Relaxed point defects in Sr4Ti3O10 (I4/mmm)

Each is one defect in a periodic cell, named by the atoms that it adds and removes. Nearby atoms may have rearranged, and its site needn't be the most stable one. Unless it was free, the lattice is the bulk crystal's, which may come from another functional.

One interstitial K atom (KO50Sr20Ti15, net moment 0.2 μB), relaxed in r2SCAN with the lattice free:
86
Lattice="7.8643 3.9321 0 3.9323 -7.8645 -0.0001 -5.898 -17.6952 -14.0754" pbc="T T T"
O 1.97 -19.664 -14.054
O 1.969 -15.731 -14.054
O 0.014 -21.631 -14.023
Ti 1.977 -21.634 -14.044
O -1.963 -19.664 -14.015
O -3.94 -17.696 -14.024
Ti 1.956 -13.759 -14.045
Sr 0.008 -19.661 -12.171
Sr 3.948 -19.646 -12.183
O -1.936 -17.643 -12.15
Sr -3.931 -15.73 -12.163
Sr -0.013 -15.747 -12.183
Sr 3.926 -15.732 -12.171
O 5.873 -17.752 -12.15
O 1.969 -17.697 -12.145
O -1.836 -13.804 -12.098
O 1.84 -13.727 -12.098
O 5.901 -15.731 -10.26
O 3.931 -13.773 -10.264
O 3.937 -9.825 -10.264
O 0.011 -17.768 -10.238
Ti 1.968 -17.697 -10.223
O 3.926 -17.626 -10.237
O 1.913 -15.725 -10.186
Ti 5.848 -13.789 -10.222
O -1.909 -11.806 -10.187
Ti 2.019 -9.808 -10.222
O -1.941 -15.736 -10.14
Ti -1.935 -13.767 -10.068
Ti 1.938 -13.762 -10.068
O 1.945 -11.795 -10.14
O 0.002 -13.766 -9.824
Sr -0.011 -16.116 -8.49
Sr 0.016 -11.414 -8.489
Sr 3.969 -15.697 -8.407
Sr 3.933 -11.798 -8.402
Sr 3.901 -7.9 -8.408
O 5.905 -13.825 -8.229
O -1.965 -9.835 -8.221
O 1.963 -9.773 -8.229
O 2.235 -13.779 -8.149
O 5.634 -9.819 -8.149
K 0.003 -13.766 -7.043
O 7.853 -12.067 -5.939
O 3.933 -11.798 -5.866
O 0.017 -11.533 -5.938
O 0.061 -7.863 -5.859
O 3.873 -7.873 -5.858
Sr 1.935 -9.799 -5.679
Sr 2.002 -5.936 -5.68
Sr 5.902 -5.9 -5.686
Sr 2.353 -13.778 -5.597
Sr 5.514 -9.818 -5.599
O 7.868 -9.833 -4.263
Ti 7.864 -7.896 -4.019
Ti 3.936 -3.905 -4.02
O 1.962 -11.854 -3.9
Ti 3.934 -11.799 -3.865
Ti 0.026 -7.918 -3.864
O 5.896 -7.889 -3.948
Ti 3.909 -7.815 -3.865
O 0.074 -5.891 -3.851
O 1.975 -3.88 -3.902
O 5.905 -3.911 -3.946
O 3.864 -9.841 -3.85
O 1.968 -7.866 -3.827
O 3.928 -5.898 -3.823
O 7.876 -5.903 -3.823
O 7.827 -7.995 -1.99
O 3.971 -3.806 -1.989
O 3.989 -7.895 -1.937
Sr 1.965 -5.892 -1.916
Sr 5.9 -5.901 -1.925
Sr 9.833 -5.907 -1.916
O 0.004 -3.935 -1.942
O 7.812 -3.906 -1.938
Sr 1.951 -1.953 -1.905
Sr 5.915 -1.982 -1.904
O 3.936 -5.89 -0.064
O 7.866 -5.912 -0.065
O 9.833 -3.935 -0.072
O 1.969 -3.934 -0.033
Ti 3.937 -3.923 -0.043
Ti 3.927 -0.012 -0.042
O 5.901 -0.003 -0.034
Ti 7.865 -0.001 -0.006
